Relaxed structures: P-4m2 AlGaAs2(112) [zincblende (110)] on Fm-3m Rb2S(110)

1 cell of AlGaAs2(112) on 1 of Rb2S(110), with [1-10] along [1-10]; the film is strained by −3.4% and −3.6% in the plane and +2.3% along its normal. The learned potential PET-MAD placed the film on the substrate, for up to three pairs of terminations. DFT then relaxed up to 6 Å on each side of the interface, with the rest of the substrate held and the rest of the film rigid, and the same atoms of each slab alone.

The interface (11 Al, 22 As, 11 Ga, 14 Rb and 7 S atoms), relaxed in r2SCAN+rVV10:
65
Lattice="5.4566 0 0 0 7.7169 0 0 0 53.76" pbc="T T F"
Rb 2.724 1.824 7.162
Rb 2.725 5.889 7.162
S 5.448 7.713 7.393
S 2.721 3.857 9.839
Rb 5.454 1.948 9.984
Rb 5.452 5.764 9.99
S 0 0 12.67
Rb 2.728 1.929 12.67
Rb 2.728 5.788 12.67
Rb 0 1.929 15.398
S 2.728 3.858 15.398
Rb 0 5.788 15.398
S 0 0 18.127
Rb 2.728 1.929 18.127
Rb 2.728 5.788 18.127
Rb 0.095 5.674 20.737
S 2.742 3.885 20.795
Rb 5.405 1.921 20.948
Rb 3.072 6.693 22.77
S 0.415 0.034 23.578
Rb 1.424 3.362 23.981
As 3.586 1.641 25.726
As 3.653 5.522 25.722
Al 5.125 7.495 25.702
Ga 4.702 3.557 26.501
As 0.965 7.468 27.816
Ga 2.453 1.625 27.887
Al 2.468 5.607 27.853
As 1.085 3.621 28.008
Ga 5.178 7.465 29.934
As 3.748 1.676 29.956
Al 5.157 3.619 30.007
As 3.73 5.547 29.952
Al 2.455 1.677 32.015
As 1.026 3.593 32.021
Ga 2.427 5.537 32.014
As 1.025 7.48 32.007
As 3.755 1.671 34.069
Ga 5.156 3.615 34.061
As 3.753 5.558 34.055
Al 5.183 7.472 34.062
Ga 2.427 1.693 36.108
As 1.025 3.636 36.102
Al 2.455 5.55 36.11
As 1.026 7.465 36.116
As 3.753 1.713 38.15
Al 5.183 3.628 38.157
As 3.755 5.543 38.164
Ga 5.156 7.487 38.156
Al 2.455 1.706 40.205
As 1.026 3.621 40.211
Ga 2.427 5.565 40.203
As 1.025 7.508 40.197
Ga 5.139 3.635 42.221
Al 5.159 7.484 42.22
As 3.731 1.691 42.272
As 3.716 5.57 42.277
As 1.016 3.632 44.263
As 1.034 7.477 44.253
Ga 2.451 1.705 44.392
Al 2.461 5.545 44.41
Al 4.724 3.614 45.907
Ga 4.731 7.49 45.886
As 3.523 1.683 46.619
As 3.549 5.557 46.61

The strained slab of P-4m2 AlGaAs2(112) [zincblende (110)] alone (11 Al, 22 As and 11 Ga atoms), relaxed in r2SCAN+rVV10:
44
Lattice="5.4566 0 0 0 7.7169 0 0 0 34.56" pbc="T T F"
As 3.529 1.704 6.756
As 3.55 5.557 6.759
Ga 4.742 3.622 7.475
Al 4.74 7.496 7.47
Ga 2.455 1.695 8.985
Al 2.468 5.564 8.969
As 1.03 3.635 9.122
As 1.02 7.482 9.122
As 3.724 1.707 11.101
As 3.714 5.548 11.103
Al 5.16 3.63 11.164
Ga 5.138 7.483 11.163
Al 2.451 1.692 13.184
As 1.023 3.608 13.19
Ga 2.424 5.552 13.183
As 1.021 7.495 13.177
As 3.751 1.686 15.238
Ga 5.152 3.63 15.23
As 3.749 5.573 15.224
Al 5.179 7.487 15.232
Ga 2.424 1.708 17.278
As 1.021 3.651 17.271
Al 2.451 5.565 17.279
As 1.023 7.481 17.285
As 3.749 1.729 19.319
Al 5.179 3.643 19.327
As 3.751 5.559 19.333
Ga 5.152 7.503 19.325
Al 2.451 1.721 21.374
As 1.023 3.636 21.38
Ga 2.424 5.581 21.373
As 1.021 7.523 21.366
As 3.728 1.706 23.441
Ga 5.136 3.65 23.39
As 3.713 5.585 23.446
Al 5.156 7.499 23.389
As 1.012 3.647 25.432
As 1.03 7.492 25.422
Ga 2.448 1.72 25.561
Al 2.457 5.56 25.579
Al 4.72 3.629 27.076
Ga 4.728 7.505 27.055
As 3.519 1.699 27.788
As 3.546 5.572 27.779
